Relaxed structures: P4/nmm TaMoN(001) on Fm-3m VN(100)

8 cells of TaMoN(001) on 9 of VN(100), with [1-10] along [011]; the film is strained by +0.1% and +0.1% in the plane and +0.1% along its normal. The learned potential PET-MAD placed the film on the substrate, for up to three pairs of terminations. DFT then relaxed up to 6 Å on each side of the interface, with the rest of the substrate held and the rest of the film rigid, and the same atoms of each slab alone.

The interface (32 Mo, 86 N, 32 Ta and 54 V atoms), relaxed in r2SCAN+rVV10:
204
Lattice="8.6962 0 0 0 8.6962 0 0 0 40.32" pbc="T T F"
N 0.005 0.003 6.968
N 2.903 0.003 6.968
N 5.802 0.003 6.968
N 0.005 2.902 6.968
N 2.903 2.902 6.968
N 5.802 2.902 6.968
N 0.005 5.801 6.968
N 2.903 5.801 6.968
N 5.802 5.801 6.968
V 1.45 1.45 7.216
V 4.349 1.45 7.216
V 7.247 1.45 7.216
V 1.45 4.349 7.216
V 4.349 4.349 7.216
V 7.247 4.349 7.216
V 1.45 7.248 7.216
V 4.349 7.248 7.216
V 7.247 7.248 7.216
V 0.002 2.895 9.018
V 2.901 2.895 9.018
V 5.8 2.895 9.018
V 0.002 5.794 9.018
V 2.901 5.794 9.018
V 5.8 5.794 9.018
V 0.002 8.693 9.018
V 2.901 8.693 9.018
V 5.8 8.693 9.018
N 1.453 1.447 9.129
N 4.352 1.447 9.129
N 7.251 1.447 9.129
N 1.453 4.346 9.129
N 4.352 4.346 9.129
N 7.251 4.346 9.129
N 1.453 7.245 9.129
N 4.352 7.245 9.129
N 7.251 7.245 9.129
N 0 0 11.164
N 2.899 0 11.164
N 5.798 0 11.164
V 1.449 1.449 11.164
V 4.348 1.449 11.164
V 7.247 1.449 11.164
N 0 2.899 11.164
N 2.899 2.899 11.164
N 5.798 2.899 11.164
V 1.449 4.348 11.164
V 4.348 4.348 11.164
V 7.247 4.348 11.164
N 0 5.798 11.164
N 2.899 5.798 11.164
N 5.798 5.798 11.164
V 1.449 7.247 11.164
V 4.348 7.247 11.164
V 7.247 7.247 11.164
V 5.805 0.019 13.127
V 8.658 0.215 13.143
V 8.686 2.725 13.133
V 3.084 2.905 13.141
V 5.562 2.904 13.125
V 6.01 5.816 13.126
V 8.512 5.794 13.139
V 2.886 5.992 13.133
V 2.9 8.479 13.145
N 1.541 1.442 13.21
N 4.306 1.352 13.241
N 7.127 1.514 13.172
N 7.235 4.25 13.22
N 1.447 4.349 13.151
N 4.343 4.476 13.181
N 4.45 7.216 13.21
N 1.322 7.261 13.171
N 7.285 7.347 13.244
N 2.905 0.005 15.222
V 7.293 1.417 15.242
N 2.894 2.897 15.212
N 5.808 2.892 15.214
N 8.695 2.895 15.204
V 1.436 4.34 15.25
V 4.332 4.323 15.243
N -0.001 5.801 15.209
N 2.916 5.783 15.208
N 5.806 5.798 15.218
V 1.514 7.215 15.212
N 0.031 8.677 15.211
N 5.81 0.007 15.25
V 1.434 1.462 15.294
V 7.259 4.321 15.312
V 4.353 7.272 15.306
V 4.373 1.448 15.35
V 7.248 7.279 15.35
V 2.931 2.787 17.142
V 0.112 2.991 17.139
V 5.73 2.973 17.141
V 5.949 5.777 17.132
V 8.558 5.816 17.128
V 0.04 8.686 17.133
V 2.876 0.108 17.15
N 7.26 1.454 17.164
V 2.891 5.788 17.193
V 5.705 8.589 17.182
N 1.477 4.379 17.284
N 4.349 4.369 17.289
N 1.45 7.239 17.254
N 4.329 7.205 17.32
N 1.382 1.462 17.538
N 7.265 4.244 17.545
N 4.447 1.438 17.55
N 7.254 7.345 17.561
N 2.919 5.787 19.694
N 7.271 1.441 19.827
N 0.748 3.613 19.803
N 5.095 3.615 19.808
N 0.751 7.961 19.812
N 5.098 7.965 19.804
N 2.922 1.439 19.885
N 7.269 5.787 19.872
Ta 0.772 1.439 20.022
Ta 5.072 1.442 20.02
Ta 7.268 3.64 20.012
Ta 7.275 7.935 20.009
Ta 2.923 3.622 20.069
Ta 0.762 5.788 20.075
Ta 5.079 5.789 20.076
Ta 2.923 7.953 20.068
Mo 7.271 1.44 21.935
Mo 0.741 3.607 21.948
Mo 5.103 3.608 21.95
Mo 2.922 5.788 21.924
Mo 5.104 7.969 21.947
Mo 2.923 1.439 21.98
Mo 7.27 5.787 21.973
Mo 0.742 7.968 21.951
Mo 2.922 3.619 23.45
Mo 0.753 5.787 23.449
Mo 5.092 5.788 23.449
Mo 2.923 7.956 23.45
Mo 0.743 1.44 23.453
Mo 5.102 1.44 23.453
Mo 7.271 3.609 23.453
Mo 7.27 7.966 23.453
Ta 2.922 1.44 25.287
Ta 7.27 1.44 25.287
Ta 0.748 3.614 25.287
Ta 5.096 3.614 25.287
Ta 2.922 5.788 25.287
Ta 7.27 5.788 25.287
Ta 0.748 7.962 25.287
Ta 5.096 7.962 25.287
N 0.748 1.44 25.625
N 5.096 1.44 25.625
N 2.922 3.614 25.625
N 7.27 3.614 25.625
N 0.748 5.788 25.625
N 5.096 5.788 25.625
N 2.922 7.962 25.625
N 7.27 7.962 25.625
N 2.922 1.44 27.544
N 7.27 1.44 27.544
N 0.748 3.614 27.544
N 5.096 3.614 27.544
N 2.922 5.788 27.544
N 7.27 5.788 27.544
N 0.748 7.962 27.544
N 5.096 7.962 27.544
Ta 0.748 1.44 27.883
Ta 5.096 1.44 27.883
Ta 2.922 3.614 27.883
Ta 7.27 3.614 27.883
Ta 0.748 5.788 27.883
Ta 5.096 5.788 27.883
Ta 2.922 7.962 27.883
Ta 7.27 7.962 27.883
Mo 2.915 1.435 29.717
Mo 7.263 1.435 29.717
Mo 0.741 3.609 29.717
Mo 5.09 3.609 29.717
Mo 2.915 5.783 29.717
Mo 7.263 5.783 29.717
Mo 0.741 7.958 29.717
Mo 5.09 7.958 29.717
Mo 0.744 1.435 31.202
Mo 5.092 1.435 31.202
Mo 2.918 3.609 31.202
Mo 7.266 3.609 31.202
Mo 0.744 5.783 31.202
Mo 5.092 5.783 31.202
Mo 2.918 7.957 31.202
Mo 7.266 7.957 31.202
Ta 2.919 1.436 33.032
Ta 7.268 1.436 33.032
Ta 0.745 3.61 33.032
Ta 5.093 3.61 33.032
Ta 2.919 5.784 33.032
Ta 7.268 5.784 33.032
Ta 0.745 7.958 33.032
Ta 5.093 7.958 33.032
N 0.745 1.434 33.395
N 5.093 1.434 33.395
N 2.919 3.608 33.395
N 7.267 3.608 33.395
N 0.745 5.782 33.395
N 5.093 5.782 33.395
N 2.919 7.957 33.395
N 7.267 7.957 33.395

The strained slab of P4/nmm TaMoN(001) alone (32 Mo, 32 N and 32 Ta atoms), relaxed in r2SCAN+rVV10:
96
Lattice="8.6962 0 0 0 8.6962 0 0 0 26.88" pbc="T T F"
N 2.962 1.418 6.619
N 7.31 1.418 6.619
N 0.788 3.592 6.619
N 5.136 3.592 6.619
N 2.962 5.766 6.619
N 7.31 5.766 6.619
N 0.788 7.94 6.619
N 5.136 7.94 6.619
Ta 0.789 1.418 7.005
Ta 5.137 1.419 7.005
Ta 2.962 3.593 7.005
Ta 7.311 3.593 7.005
Ta 0.789 5.767 7.005
Ta 5.137 5.766 7.005
Ta 2.963 7.941 7.005
Ta 7.311 7.941 7.005
Mo 2.962 1.419 8.813
Mo 7.311 1.419 8.814
Mo 0.788 3.593 8.814
Mo 5.137 3.593 8.814
Mo 2.962 5.767 8.814
Mo 7.311 5.767 8.814
Mo 0.788 7.941 8.814
Mo 5.137 7.941 8.814
Mo 0.789 1.419 10.311
Mo 5.137 1.419 10.311
Mo 2.963 3.593 10.311
Mo 7.311 3.593 10.311
Mo 0.789 5.767 10.311
Mo 5.137 5.767 10.311
Mo 2.963 7.941 10.311
Mo 7.311 7.941 10.311
Ta 2.962 1.418 12.143
Ta 7.31 1.418 12.143
Ta 0.788 3.592 12.143
Ta 5.136 3.592 12.143
Ta 2.962 5.766 12.143
Ta 7.31 5.766 12.143
Ta 0.788 7.941 12.143
Ta 5.136 7.941 12.143
N 0.788 1.418 12.482
N 5.136 1.418 12.482
N 2.962 3.592 12.482
N 7.31 3.592 12.482
N 0.788 5.766 12.482
N 5.136 5.766 12.482
N 2.962 7.941 12.482
N 7.31 7.941 12.482
N 2.962 1.418 14.4
N 7.31 1.418 14.4
N 0.788 3.592 14.4
N 5.136 3.592 14.4
N 2.962 5.766 14.4
N 7.31 5.766 14.4
N 0.788 7.941 14.4
N 5.136 7.941 14.4
Ta 0.788 1.418 14.739
Ta 5.136 1.418 14.739
Ta 2.962 3.592 14.739
Ta 7.31 3.592 14.739
Ta 0.788 5.766 14.739
Ta 5.136 5.766 14.739
Ta 2.962 7.941 14.739
Ta 7.31 7.941 14.739
Mo 2.955 1.414 16.573
Mo 7.303 1.414 16.573
Mo 0.781 3.588 16.573
Mo 5.129 3.588 16.573
Mo 2.955 5.762 16.573
Mo 7.303 5.762 16.573
Mo 0.781 7.936 16.573
Mo 5.129 7.936 16.573
Mo 0.783 1.414 18.058
Mo 5.131 1.414 18.058
Mo 2.957 3.588 18.058
Mo 7.306 3.588 18.058
Mo 0.783 5.762 18.058
Mo 5.131 5.762 18.058
Mo 2.957 7.936 18.058
Mo 7.306 7.936 18.058
Ta 2.959 1.415 19.888
Ta 7.307 1.415 19.888
Ta 0.785 3.589 19.888
Ta 5.133 3.589 19.888
Ta 2.959 5.763 19.888
Ta 7.307 5.763 19.888
Ta 0.785 7.937 19.888
Ta 5.133 7.937 19.888
N 0.784 1.413 20.251
N 5.132 1.413 20.251
N 2.958 3.587 20.251
N 7.306 3.587 20.251
N 0.784 5.761 20.251
N 5.132 5.761 20.251
N 2.958 7.935 20.251
N 7.306 7.935 20.251
